Relaxed structures from a DFT study of a vacancy of Mo in free-standing monolayer MoSSe (Janus 2H)

They can include metastable forms and reference structures, such as a clean host or a free molecule. Learned potentials proposed many of the starting structures, and made any amorphous part.

A slab (Mo35S36Se36, charge +2, net moment 2 μB), relaxed in r2SCAN+rVV10:
107
Lattice="19.4219 0 0 -9.7109 16.8198 0 0 0 19" pbc="T T F"
Se -1.621 10.275 7.849
Se 1.621 10.275 7.85
Se 0 13.084 7.847
Se 6.462 1.878 7.884
Se 9.711 1.878 7.867
Se 12.96 1.877 7.885
Se -1.616 4.664 7.894
Se 1.615 4.666 7.894
Se 4.855 4.658 7.888
Se 8.092 4.673 7.872
Se 11.328 4.672 7.872
Se 14.566 4.657 7.887
Se -3.243 7.468 7.863
Se 0 7.472 7.859
Se 3.243 7.468 7.864
Se 6.481 7.47 7.87
Se 9.71 7.474 7.872
Se 12.939 7.469 7.868
Se -4.863 10.274 7.86
Se 4.863 10.275 7.862
Se 8.104 10.283 7.885
Se 11.316 10.283 7.884
Se -6.475 13.082 7.883
Se -3.237 13.081 7.853
Se 3.238 13.081 7.855
Se 6.475 13.084 7.888
Se 9.709 13.112 7.944
Se -4.859 15.886 7.884
Se -1.62 15.893 7.859
Se 1.62 15.893 7.86
Se 4.862 15.886 7.888
Se 0 1.831 7.998
Se 3.207 1.854 7.95
Se 16.215 1.852 7.955
Se -8.099 15.888 7.962
Se 8.114 15.897 7.981
Mo -1.62 8.412 9.548
Mo 1.619 8.412 9.549
Mo -3.236 11.21 9.545
Mo -0.001 11.213 9.538
Mo 3.235 11.21 9.547
Mo -1.616 14.016 9.545
Mo 1.615 14.016 9.545
Mo 6.486 0.006 9.567
Mo 9.711 0.003 9.553
Mo 12.935 0.006 9.569
Mo 4.851 2.799 9.599
Mo 8.093 2.805 9.567
Mo 11.328 2.805 9.567
Mo 14.569 2.8 9.601
Mo -0.001 5.623 9.572
Mo 3.247 5.612 9.574
Mo 6.476 5.606 9.569
Mo 9.71 5.606 9.565
Mo 12.945 5.606 9.568
Mo 16.173 5.613 9.573
Mo 4.858 8.407 9.557
Mo 8.093 8.407 9.568
Mo 11.327 8.407 9.567
Mo 14.562 8.407 9.555
Mo 6.473 11.199 9.57
Mo 9.711 11.218 9.596
Mo 12.948 11.199 9.567
Mo -8.046 14.004 9.637
Mo -4.841 14.007 9.563
Mo 4.84 14.007 9.567
Mo 8.046 14.005 9.641
Mo -6.44 16.785 9.641
Mo -1.607 2.849 9.655
Mo 1.605 2.848 9.65
Mo 6.439 16.785 9.651
S -0.003 1.926 11.114
S 3.234 1.865 11.148
S 6.49 1.868 11.105
S 9.71 1.867 11.087
S 12.93 1.869 11.105
S -1.627 4.738 11.12
S 1.625 4.736 11.12
S 4.865 4.683 11.107
S 8.096 4.673 11.092
S 11.324 4.674 11.091
S 14.555 4.685 11.107
S -3.24 7.491 11.083
S -0.001 7.5 11.083
S 3.238 7.491 11.084
S 6.474 7.475 11.089
S 9.711 7.47 11.091
S 12.947 7.476 11.088
S -4.844 10.27 11.08
S -1.615 10.282 11.068
S 1.614 10.282 11.068
S 4.843 10.27 11.082
S 8.087 10.265 11.105
S 11.336 10.265 11.104
S -6.425 13.045 11.109
S 6.423 13.046 11.113
S -3.218 13.07 11.077
S -0.001 13.077 11.066
S 3.215 13.07 11.079
S 9.711 13.087 11.142
S -8.066 15.871 11.073
S -4.798 15.859 11.109
S -1.605 15.878 11.079
S 1.603 15.878 11.08
S 4.793 15.858 11.114
S 8.05 15.865 11.097
S 16.184 1.867 11.153

A slab (Mo35S36Se36, charge +2), relaxed in r2SCAN+rVV10:
107
Lattice="19.4219 0 0 -9.7109 16.8198 0 0 0 19" pbc="T T F"
Se 8.094 4.679 7.849
Se -3.24 7.446 7.838
Se 0 7.443 7.831
Se 3.241 7.454 7.835
Se 6.483 7.48 7.84
Se 9.707 7.489 7.842
Se 12.937 7.473 7.841
Se -4.855 10.269 7.824
Se -1.613 10.258 7.818
Se 1.625 10.264 7.823
Se 4.866 10.283 7.839
Se 11.313 10.305 7.845
Se -6.463 13.095 7.847
Se -3.22 13.072 7.82
Se 0.008 13.077 7.826
Se 3.24 13.084 7.844
Se -7.971 15.894 7.846
Se -4.807 15.886 7.848
Se -1.605 15.89 7.839
Se 3.226 1.852 7.912
Se 6.474 1.878 7.863
Se 9.712 1.882 7.855
Se 12.951 1.881 7.887
Se -1.615 4.608 7.878
Se 1.602 4.614 7.866
Se 14.559 4.648 7.881
Se 4.858 4.657 7.859
Se 11.326 4.677 7.855
Se 8.103 10.312 7.857
Se 6.475 13.12 7.887
Se 9.705 13.17 7.922
Se 1.62 15.893 7.852
Se 4.853 15.899 7.902
Se -0.026 1.683 8.02
Se 16.185 1.843 7.977
Se 8.111 15.974 8.021
Mo 9.71 0.003 9.542
Mo 8.094 2.814 9.549
Mo -0.002 5.588 9.544
Mo 3.242 5.592 9.542
Mo 6.476 5.613 9.541
Mo 9.707 5.622 9.54
Mo -1.617 8.393 9.519
Mo 1.619 8.393 9.519
Mo 4.858 8.406 9.526
Mo 8.094 8.426 9.537
Mo 11.325 8.426 9.534
Mo 14.566 8.405 9.522
Mo -6.468 11.205 9.526
Mo -3.227 11.2 9.512
Mo 0.003 11.199 9.512
Mo 3.233 11.204 9.525
Mo 6.473 11.217 9.549
Mo -4.819 14.005 9.526
Mo -1.609 14.007 9.521
Mo 1.613 14.01 9.533
Mo 6.508 0.006 9.55
Mo 12.913 0.011 9.575
Mo 1.605 2.793 9.627
Mo 4.859 2.8 9.57
Mo 11.319 2.816 9.56
Mo 14.55 2.806 9.612
Mo 12.939 5.616 9.551
Mo 16.175 5.595 9.557
Mo 9.715 11.254 9.56
Mo 4.828 14.011 9.568
Mo -8.034 14.051 9.597
Mo 8.05 14.066 9.634
Mo -6.406 16.777 9.589
Mo -1.623 2.812 9.662
Mo 6.393 16.788 9.704
S -4.843 10.273 11.044
S -1.613 10.265 11.037
S 1.614 10.262 11.041
S -3.212 13.057 11.047
S -0.003 13.061 11.045
S -8.038 15.889 11.033
S -0.005 1.825 11.062
S 3.25 1.848 11.113
S 6.492 1.873 11.084
S 9.701 1.875 11.074
S 12.906 1.877 11.11
S -1.622 4.718 11.103
S 1.622 4.695 11.085
S 4.864 4.686 11.079
S 8.094 4.688 11.068
S 11.315 4.692 11.075
S 14.547 4.706 11.101
S -3.238 7.483 11.056
S 0.002 7.476 11.05
S 3.238 7.474 11.051
S 6.476 7.486 11.059
S 9.709 7.493 11.061
S 12.942 7.495 11.059
S 4.846 10.269 11.056
S 8.097 10.289 11.072
S 11.336 10.29 11.065
S -6.422 13.055 11.06
S 3.207 13.054 11.068
S 6.433 13.061 11.101
S 9.72 13.13 11.109
S 4.735 15.849 11.134
S -4.778 15.853 11.078
S -1.599 15.869 11.062
S 1.585 15.87 11.075
S 16.154 1.88 11.182
S 7.947 15.888 11.175

A slab (Mo35S36Se36, charge +2, net moment 2 μB), relaxed in r2SCAN+rVV10:
107
Lattice="19.4219 0 0 -9.7109 16.8198 0 0 0 19" pbc="T T F"
Se -1.621 10.265 7.845
Se 1.618 10.266 7.846
Se -3.235 13.074 7.846
Se -0.004 13.074 7.837
Se 3.225 13.071 7.848
Se -1.616 15.888 7.842
Se 1.611 15.888 7.848
Se 16.199 1.848 7.945
Se 3.256 1.866 7.915
Se 6.483 1.883 7.868
Se 9.713 1.881 7.852
Se 12.95 1.88 7.876
Se -1.62 4.672 7.882
Se 1.633 4.674 7.873
Se 4.869 4.681 7.882
Se 8.098 4.684 7.862
Se 11.329 4.681 7.867
Se 14.561 4.663 7.893
Se -3.248 7.468 7.867
Se 0.002 7.455 7.88
Se 3.25 7.479 7.862
Se 6.487 7.484 7.866
Se 9.711 7.484 7.87
Se 12.937 7.478 7.866
Se -4.864 10.272 7.858
Se 4.86 10.274 7.859
Se 8.106 10.292 7.887
Se 11.315 10.289 7.883
Se -6.469 13.075 7.877
Se 6.452 13.063 7.879
Se 9.706 13.12 7.949
Se -4.844 15.881 7.864
Se 4.834 15.876 7.873
Se 8.03 15.833 7.958
Se -8.066 15.865 7.955
Se 0.004 1.621 8.424
Mo 9.707 0.003 9.539
Mo -3.233 11.205 9.541
Mo -0.003 11.206 9.533
Mo 3.228 11.205 9.544
Mo -1.614 14.013 9.533
Mo 1.605 14.009 9.536
Mo 6.498 0.003 9.551
Mo 12.919 0.007 9.559
Mo 4.882 2.812 9.584
Mo 8.105 2.811 9.554
Mo 11.323 2.806 9.558
Mo 14.553 2.793 9.6
Mo 1.76 2.924 9.646
Mo 0.008 5.58 9.585
Mo 3.249 5.63 9.572
Mo 6.487 5.62 9.563
Mo 9.712 5.614 9.559
Mo 12.942 5.617 9.567
Mo 16.176 5.615 9.578
Mo -1.625 8.409 9.553
Mo 1.627 8.409 9.552
Mo 4.862 8.414 9.557
Mo 8.096 8.416 9.568
Mo 11.328 8.414 9.567
Mo 14.559 8.409 9.557
Mo 6.463 11.196 9.572
Mo 9.714 11.22 9.598
Mo 12.95 11.198 9.566
Mo -8.017 13.999 9.639
Mo -4.833 14.005 9.555
Mo 4.82 14.002 9.56
Mo 8.009 13.975 9.631
Mo -6.396 16.811 9.616
Mo 17.687 2.935 9.667
Mo 6.379 16.762 9.651
S 0.012 1.6 10.677
S 6.51 1.869 11.088
S 9.709 1.865 11.076
S 12.911 1.868 11.101
S 4.88 4.698 11.094
S 8.102 4.677 11.084
S 11.321 4.676 11.085
S 14.543 4.687 11.103
S -3.245 7.495 11.088
S 0.002 7.487 11.076
S 3.247 7.5 11.089
S 6.48 7.484 11.088
S 9.712 7.476 11.09
S 12.944 7.482 11.09
S -4.842 10.272 11.079
S -1.615 10.279 11.068
S 1.609 10.279 11.068
S 4.836 10.271 11.085
S 8.088 10.272 11.106
S 11.337 10.271 11.106
S -6.408 13.042 11.111
S 6.398 13.036 11.116
S -3.211 13.069 11.069
S -0.006 13.073 11.059
S 3.199 13.064 11.075
S 9.705 13.102 11.132
S 4.748 15.846 11.118
S 7.978 15.844 11.079
S -8.027 15.852 11.057
S -4.783 15.862 11.101
S -1.603 15.877 11.067
S 1.59 15.874 11.069
S 3.298 1.869 11.151
S 16.156 1.858 11.163
S -1.63 4.748 11.154
S 1.65 4.738 11.154

A slab (Mo35S36Se36, charge +2, net moment 2 μB), relaxed in r2SCAN+rVV10:
107
Lattice="19.4219 0 0 -9.7109 16.8198 0 0 0 19" pbc="T T F"
Se 6.426 1.888 7.719
Se 9.711 1.883 7.681
Se 12.996 1.888 7.719
Se 4.826 4.665 7.746
Se 8.082 4.676 7.693
Se 11.34 4.676 7.693
Se 14.597 4.665 7.746
Se -3.228 7.459 7.731
Se 3.228 7.459 7.731
Se 6.473 7.47 7.698
Se 9.711 7.476 7.69
Se 12.949 7.471 7.698
Se -4.853 10.267 7.692
Se -1.614 10.261 7.698
Se 1.615 10.261 7.698
Se 4.853 10.267 7.692
Se 8.105 10.286 7.708
Se 11.317 10.286 7.708
Se -6.455 13.064 7.708
Se -3.233 13.079 7.684
Se 0 13.079 7.677
Se 3.233 13.079 7.685
Se 6.456 13.064 7.708
Se -4.874 15.895 7.724
Se -1.625 15.898 7.681
Se 1.625 15.898 7.681
Se 4.874 15.895 7.723
Se -1.573 4.628 7.845
Se 1.574 4.627 7.845
Se 0 7.431 7.778
Se 9.711 13.127 7.789
Se -8.046 15.833 7.77
Se 8.045 15.833 7.771
Se 3.096 1.867 7.868
Se 16.327 1.867 7.868
Mo 6.482 0.009 9.394
Mo 9.711 0.009 9.369
Mo 12.94 0.008 9.394
Se 0.001 1.026 9.424
Mo 8.091 2.806 9.383
Mo 11.331 2.806 9.383
Mo 6.474 5.61 9.402
Mo 9.711 5.607 9.38
Mo 12.948 5.61 9.402
Mo -1.625 8.421 9.425
Mo 1.625 8.421 9.425
Mo 4.861 8.411 9.396
Mo 8.095 8.407 9.389
Mo 11.327 8.407 9.389
Mo 14.561 8.411 9.396
Mo -3.232 11.21 9.382
Mo 0 11.216 9.381
Mo 3.232 11.21 9.382
Mo 6.465 11.191 9.395
Mo 9.711 11.215 9.422
Mo 12.957 11.191 9.395
Mo -4.834 14.002 9.397
Mo -1.612 14.02 9.37
Mo 1.612 14.02 9.37
Mo 4.834 14.002 9.397
Mo 4.833 2.811 9.453
Mo 14.59 2.811 9.453
Mo -3.246 5.626 9.467
Mo 0 5.602 9.539
Mo 3.247 5.626 9.467
Mo -8.001 13.982 9.474
Mo 8.001 13.981 9.475
Mo -6.427 16.783 9.503
Mo 6.426 16.783 9.503
Mo -1.631 2.959 9.681
Mo 1.632 2.959 9.681
S 6.494 1.874 10.928
S 9.711 1.872 10.901
S 12.929 1.874 10.928
S 8.104 4.672 10.91
S 11.319 4.672 10.91
S 6.485 7.481 10.92
S 9.711 7.468 10.91
S 12.937 7.481 10.919
S -4.844 10.274 10.916
S -1.617 10.304 10.921
S 1.618 10.303 10.921
S 4.844 10.274 10.916
S 8.089 10.263 10.927
S 11.334 10.263 10.927
S -6.398 13.021 10.947
S 6.398 13.021 10.948
S -3.207 13.073 10.907
S 0 13.09 10.897
S 3.207 13.073 10.908
S -1.601 15.887 10.9
S 1.601 15.886 10.9
S 4.892 4.691 10.964
S 14.531 4.691 10.964
S -3.264 7.522 10.952
S 0 7.54 10.976
S 3.264 7.522 10.952
S 9.711 13.093 10.958
S -8.005 15.795 10.956
S 8.006 15.795 10.955
S -4.782 15.852 10.95
S 4.782 15.851 10.95
S 3.272 1.862 11.059
S 16.15 1.862 11.058
S -1.692 4.819 11.12
S 1.692 4.819 11.12
S 0 2.157 11.323

A slab (Mo35S36Se36, charge +2, net moment 4 μB), relaxed in r2SCAN+rVV10:
107
Lattice="19.4219 0 0 -9.7109 16.8198 0 0 0 19" pbc="T T F"
Se -0.001 13.069 7.846
Se 3.272 1.865 7.914
Se 6.492 1.883 7.875
Se 9.711 1.881 7.857
Se 12.929 1.883 7.875
Se 16.149 1.866 7.913
Se -1.626 4.654 7.882
Se 1.625 4.654 7.881
Se 4.869 4.681 7.884
Se 8.098 4.686 7.866
Se 11.323 4.686 7.866
Se 14.552 4.682 7.884
Se -0.001 7.441 7.884
Se -3.245 7.469 7.866
Se 3.244 7.469 7.865
Se 6.484 7.484 7.865
Se 9.711 7.49 7.869
Se 12.937 7.484 7.866
Se -4.857 10.271 7.862
Se -1.617 10.259 7.851
Se 1.615 10.259 7.851
Se 4.856 10.271 7.861
Se 8.106 10.296 7.883
Se 11.315 10.296 7.884
Se -6.443 13.068 7.868
Se -3.222 13.069 7.855
Se 3.22 13.069 7.854
Se 6.443 13.068 7.865
Se 9.711 13.136 7.949
Se -4.804 15.877 7.858
Se -1.606 15.885 7.852
Se 1.604 15.885 7.852
Se 4.802 15.878 7.856
Se -7.973 15.843 7.979
Se 7.968 15.842 7.972
Se -0.001 1.488 8.536
Mo 9.711 0.004 9.548
Mo -3.227 11.2 9.549
Mo 0 11.2 9.541
Mo 3.227 11.2 9.547
Mo -1.606 14.01 9.544
Mo 1.605 14.01 9.544
Mo 6.514 0.001 9.563
Mo 12.907 0.001 9.562
Mo 4.891 2.814 9.586
Mo 8.107 2.814 9.56
Mo 11.315 2.814 9.56
Mo 14.53 2.814 9.586
Mo 1.761 2.904 9.648
Mo 17.659 2.903 9.649
Mo 0 5.567 9.589
Mo 3.245 5.619 9.575
Mo 6.487 5.622 9.565
Mo 9.711 5.621 9.56
Mo 12.934 5.622 9.565
Mo 16.176 5.618 9.576
Mo -1.625 8.401 9.556
Mo 1.624 8.401 9.555
Mo 4.86 8.409 9.557
Mo 8.094 8.421 9.566
Mo 11.327 8.421 9.566
Mo 14.561 8.409 9.558
Mo -6.466 11.202 9.568
Mo 6.465 11.201 9.566
Mo 9.71 11.232 9.593
Mo -7.988 13.973 9.633
Mo -4.822 14.006 9.561
Mo 4.821 14.006 9.56
Mo 7.987 13.974 9.632
Mo -6.333 16.813 9.617
Mo 6.333 16.813 9.614
S 0.001 1.618 10.735
S -7.996 15.86 11.025
S 7.999 15.861 11.019
S 6.517 1.874 11.095
S 9.711 1.871 11.083
S 12.904 1.873 11.095
S 4.882 4.698 11.098
S 8.103 4.683 11.086
S 11.318 4.683 11.086
S 14.539 4.698 11.098
S -3.246 7.49 11.09
S 0 7.472 11.078
S 3.246 7.49 11.089
S 6.479 7.487 11.089
S 9.71 7.484 11.088
S 12.942 7.487 11.089
S -4.841 10.269 11.084
S -1.612 10.27 11.074
S 1.611 10.27 11.074
S 4.84 10.269 11.082
S 8.087 10.278 11.102
S 11.333 10.278 11.102
S -6.393 13.039 11.121
S 6.393 13.038 11.118
S -3.204 13.063 11.076
S 0 13.068 11.068
S 3.204 13.063 11.075
S 9.71 13.12 11.126
S -4.754 15.854 11.12
S -1.591 15.876 11.08
S 1.59 15.875 11.08
S 4.754 15.854 11.119
S 3.316 1.867 11.153
S 16.106 1.866 11.153
S -1.647 4.722 11.154
S 1.647 4.722 11.154

A slab (Mo35S36Se36), relaxed in r2SCAN+rVV10:
107
Lattice="19.4219 0 0 -9.7109 16.8198 0 0 0 19" pbc="T T F"
Se 6.427 1.881 7.701
Se 9.711 1.88 7.669
Se 12.995 1.881 7.702
Se 4.822 4.66 7.718
Se 8.081 4.678 7.673
Se 11.341 4.678 7.673
Se 14.6 4.661 7.719
Se -3.22 7.451 7.71
Se 3.22 7.452 7.709
Se 6.471 7.479 7.681
Se 9.711 7.489 7.674
Se 12.951 7.478 7.681
Se -4.845 10.267 7.681
Se -1.612 10.255 7.687
Se 1.612 10.255 7.687
Se 4.846 10.267 7.681
Se 8.105 10.311 7.696
Se 11.318 10.311 7.696
Se -6.443 13.071 7.709
Se -3.225 13.076 7.676
Se 0 13.072 7.67
Se 3.226 13.076 7.676
Se 6.444 13.072 7.71
Se -4.864 15.9 7.726
Se -1.621 15.891 7.67
Se 1.622 15.891 7.67
Se 4.864 15.9 7.727
Se 3.089 1.861 7.838
Se 16.331 1.862 7.838
Se -1.56 4.61 7.806
Se 1.56 4.611 7.804
Se 0 7.425 7.754
Se 9.711 13.185 7.786
Se -8.017 15.855 7.773
Se 8.02 15.858 7.775
Mo 6.499 0.002 9.384
Mo 9.711 0.003 9.357
Mo 12.923 0.002 9.385
Mo 4.832 2.815 9.426
Mo 8.087 2.811 9.363
Mo 11.334 2.811 9.364
Mo 14.589 2.816 9.427
Mo -3.234 5.614 9.433
Mo 3.234 5.614 9.433
Mo 6.471 5.612 9.377
Mo 9.711 5.614 9.358
Mo 12.95 5.612 9.377
Mo -4.851 8.405 9.378
Mo -1.62 8.409 9.406
Mo 1.62 8.41 9.405
Mo 4.852 8.406 9.377
Mo 8.094 8.421 9.369
Mo 11.328 8.421 9.37
Mo -6.453 11.191 9.385
Mo -3.223 11.205 9.371
Mo 0 11.208 9.371
Mo 3.223 11.206 9.371
Mo 6.454 11.192 9.385
Mo 9.711 11.243 9.405
Mo -4.813 13.998 9.39
Mo -1.607 14.014 9.362
Mo 1.607 14.014 9.362
Mo 4.814 13.998 9.39
Se -0.001 0.864 9.527
Mo 0 5.598 9.505
Mo -7.978 14.025 9.457
Mo 7.978 14.026 9.459
Mo -6.417 16.799 9.495
Mo 6.418 16.801 9.496
Mo -1.558 2.91 9.616
Mo 1.556 2.911 9.615
S 6.49 1.879 10.906
S 9.711 1.875 10.878
S 12.931 1.879 10.907
S 4.88 4.688 10.932
S 8.1 4.679 10.886
S 11.321 4.679 10.886
S 14.542 4.689 10.932
S -3.253 7.501 10.927
S 3.254 7.501 10.927
S 6.483 7.483 10.895
S 9.711 7.478 10.886
S 12.939 7.483 10.895
S -4.836 10.265 10.9
S -1.613 10.289 10.907
S 1.614 10.29 10.907
S 4.837 10.265 10.9
S 8.092 10.28 10.907
S 11.33 10.28 10.907
S -6.387 13.021 10.933
S 6.387 13.022 10.933
S -3.196 13.066 10.902
S 0 13.081 10.888
S 3.197 13.066 10.902
S 9.712 13.139 10.927
S -4.763 15.856 10.938
S -1.593 15.882 10.891
S 1.594 15.882 10.891
S 4.764 15.857 10.938
S 3.258 1.87 11.01
S 16.162 1.871 11.012
S 0 7.521 10.959
S -7.934 15.786 11.004
S 7.938 15.787 11.004
S -1.676 4.767 11.07
S 1.677 4.767 11.07
S 0.001 2.137 11.331

A slab (Mo35S36Se36), relaxed in r2SCAN+rVV10:
107
Lattice="19.4219 0 0 -9.7109 16.8198 0 0 0 19" pbc="T T F"
Se -7.993 15.826 7.742
Se 6.466 1.877 7.845
Se 3.239 7.467 7.846
Se 6.48 7.474 7.849
Se -4.853 10.266 7.826
Se -1.614 10.268 7.826
Se 1.625 10.273 7.832
Se 4.862 10.28 7.845
Se 11.318 10.287 7.848
Se -6.465 13.064 7.83
Se -3.224 13.074 7.81
Se 0.011 13.081 7.826
Se -4.839 15.888 7.83
Se -1.606 15.889 7.825
Se 3.191 1.862 7.889
Se 9.724 1.877 7.854
Se 12.987 1.873 7.903
Se -1.61 4.616 7.936
Se 14.582 4.636 7.9
Se 1.607 4.659 7.899
Se 4.847 4.663 7.861
Se 8.095 4.674 7.85
Se 11.34 4.666 7.865
Se -3.235 7.455 7.851
Se 0 7.458 7.851
Se 9.712 7.475 7.85
Se 12.947 7.462 7.854
Se 8.098 10.294 7.86
Se 3.248 13.089 7.852
Se 6.479 13.103 7.903
Se 9.688 13.135 7.895
Se 1.634 15.893 7.852
Se 4.895 15.903 7.935
Se 16.254 1.826 8.034
Se 0.006 1.74 8.065
Se 8.179 15.95 8.059
Mo 6.495 0.001 9.521
Mo 8.091 2.804 9.538
Mo 6.475 5.604 9.542
Mo 9.712 5.607 9.545
Mo -4.853 8.412 9.533
Mo -1.617 8.414 9.532
Mo 1.619 8.413 9.532
Mo 4.856 8.409 9.536
Mo 8.097 8.413 9.542
Mo 11.328 8.414 9.539
Mo -6.464 11.197 9.524
Mo -3.231 11.211 9.511
Mo 0.001 11.211 9.516
Mo 3.232 11.209 9.532
Mo -8.053 14.049 9.534
Mo -4.832 14.003 9.503
Mo -1.615 14.012 9.51
Mo 1.613 14.011 9.533
Mo -6.476 16.779 9.542
Mo -0.001 16.817 9.533
Mo 12.927 -0.002 9.578
Mo 1.591 2.816 9.624
Mo 4.846 2.793 9.552
Mo 11.332 2.803 9.562
Mo 14.576 2.799 9.636
Mo -3.246 5.621 9.575
Mo 0.003 5.63 9.58
Mo 3.246 5.616 9.556
Mo 12.95 5.605 9.562
Mo 6.468 11.2 9.554
Mo 9.715 11.232 9.553
Mo 4.83 14.001 9.582
Mo 8.06 14.038 9.64
Mo -1.575 2.836 9.749
Mo 6.455 16.763 9.741
S -4.843 10.282 11.046
S -1.618 10.289 11.042
S 1.611 10.281 11.049
S -6.444 13.07 11.03
S -3.226 13.075 11.035
S -0.011 13.075 11.043
S -8.106 15.904 10.964
S -4.825 15.867 11.03
S -1.617 15.872 11.045
S 3.228 1.839 11.084
S 6.477 1.86 11.061
S 9.7 1.863 11.065
S 12.922 1.865 11.114
S 1.637 4.719 11.103
S 4.863 4.667 11.073
S 8.093 4.671 11.064
S 11.322 4.678 11.078
S 14.558 4.698 11.114
S -1.628 4.778 11.136
S -3.239 7.507 11.07
S 0.003 7.512 11.073
S 3.24 7.491 11.063
S 6.476 7.476 11.06
S 9.713 7.478 11.064
S 12.948 7.489 11.065
S 4.843 10.268 11.063
S 8.101 10.278 11.072
S 11.338 10.284 11.062
S 6.433 13.036 11.104
S 3.202 13.057 11.074
S 9.735 13.113 11.086
S 4.754 15.839 11.14
S 1.586 15.869 11.072
S 16.178 1.868 11.217
S -0.016 2.037 11.252
S 7.924 15.795 11.258

A slab (Mo35S36Se36, net moment 2 μB), relaxed in r2SCAN+rVV10:
107
Lattice="19.4219 0 0 -9.7109 16.8198 0 0 0 19" pbc="T T F"
Se 6.493 1.883 7.834
Se 9.73 1.877 7.832
Se -1.595 4.622 7.849
Se 14.585 4.637 7.845
Se 1.633 4.665 7.831
Se 4.877 4.681 7.835
Se 8.111 4.682 7.832
Se 11.345 4.671 7.835
Se -3.238 7.458 7.814
Se 0.001 7.462 7.81
Se 3.244 7.472 7.817
Se 6.491 7.486 7.832
Se 9.718 7.488 7.835
Se 12.946 7.473 7.826
Se -4.87 10.286 7.813
Se -1.628 10.273 7.802
Se 1.612 10.27 7.809
Se 4.852 10.273 7.829
Se 11.309 10.31 7.843
Se -6.505 13.127 7.845
Se -3.248 13.089 7.808
Se -0.01 13.08 7.809
Se 3.221 13.073 7.829
Se -4.854 15.902 7.828
Se -1.618 15.893 7.816
Se 1.613 15.885 7.828
Se 0.062 1.79 7.901
Se 16.249 1.803 7.937
Se 3.268 1.888 7.851
Se 12.98 1.864 7.857
Se 8.103 10.307 7.856
Se 6.449 13.073 7.88
Se 9.686 13.166 7.928
Se 4.839 15.869 7.883
Se -8.126 15.98 7.895
Se 8.049 15.858 7.965
Mo 3.279 0.031 9.55
Mo 6.492 0.007 9.518
Mo 9.707 -0.001 9.516
Mo 4.883 2.819 9.536
Mo 8.112 2.812 9.523
Mo 11.346 2.805 9.531
Mo -3.23 5.599 9.519
Mo 0.012 5.61 9.516
Mo 3.252 5.618 9.519
Mo 6.492 5.618 9.523
Mo 9.727 5.615 9.524
Mo 12.963 5.605 9.524
Mo -4.853 8.411 9.504
Mo -1.62 8.406 9.497
Mo 1.615 8.405 9.501
Mo 4.853 8.406 9.517
Mo 8.102 8.422 9.53
Mo 11.336 8.423 9.522
Mo -6.478 11.223 9.516
Mo -3.241 11.214 9.496
Mo -0.012 11.206 9.495
Mo 3.216 11.199 9.514
Mo 6.451 11.188 9.544
Mo -4.847 14.026 9.512
Mo -1.625 14.016 9.5
Mo 1.596 14.005 9.513
Mo 3.204 16.812 9.544
Mo -1.542 2.799 9.606
Mo 1.667 2.824 9.553
Mo 14.594 2.789 9.564
Mo 9.713 11.243 9.56
Mo 4.803 13.985 9.554
Mo 8 14.012 9.636
Mo -8.06 14.084 9.599
Mo 6.425 16.74 9.646
S 0.036 1.854 11.025
S 6.503 1.874 11.049
S 9.722 1.869 11.045
S 4.875 4.694 11.05
S 8.11 4.682 11.046
S 11.343 4.679 11.048
S -3.233 7.481 11.027
S -0.002 7.484 11.028
S 3.232 7.482 11.037
S 6.48 7.484 11.045
S 9.724 7.484 11.047
S 12.959 7.482 11.037
S -4.85 10.281 11.026
S -1.627 10.275 11.018
S 1.595 10.267 11.027
S 4.824 10.256 11.049
S -3.232 13.076 11.026
S -0.022 13.068 11.027
S -8.096 15.927 11.014
S -1.615 15.877 11.036
S 1.583 15.868 11.049
S 16.219 1.844 11.11
S 3.272 1.888 11.076
S 12.949 1.868 11.068
S -1.601 4.704 11.055
S 1.636 4.704 11.054
S 14.581 4.678 11.059
S 8.094 10.28 11.067
S 11.342 10.289 11.056
S 3.18 13.049 11.056
S 6.386 13.014 11.096
S -6.441 13.082 11.05
S 9.706 13.124 11.103
S 4.75 15.84 11.098
S -4.821 15.884 11.051
S 7.898 15.774 11.198
